Relaxed structures from a DFT study of gaseous AsH(SiH3); name: hydrido(silyl)arsenic

They can include metastable forms and fragments. An ion may have rearranged or come apart. Learned potentials proposed many of the starting structures.

The neutral form of AsH(SiH3) (1 As, 4 H and 1 Si atoms, doublet), relaxed in ωB97X-D3(BJ):
6
pbc="F F F"
As 0.107 -0.4 -1.782
H -1.144 -1.212 -1.479
Si 0.234 0.288 0.454
H 0.384 -0.886 1.351
H 1.411 1.176 0.619
H -0.992 1.033 0.838

The cation of AsH(SiH3) (1 As, 4 H and 1 Si atoms, charge +1, singlet), relaxed in ωB97X-D3(BJ):
6
pbc="F F F"
As 0.093 1.156 -0.824
H 1.148 0.331 -1.527
Si -0.019 -0.371 0.854
H -1.291 -0.714 1.512
H -1.121 0.542 -1.486
H 1.19 -0.943 1.471

The anion of AsH(SiH3) (1 As, 4 H and 1 Si atoms, charge -1, singlet), relaxed in ωB97X-D3(BJ):
6
pbc="F F F"
As 1.06 1.419 0.551
H 1.242 1.671 -0.949
Si -0.283 -0.382 0.148
H -0.741 -0.982 1.448
H -1.572 -0.164 -0.604
H 0.294 -1.562 -0.595
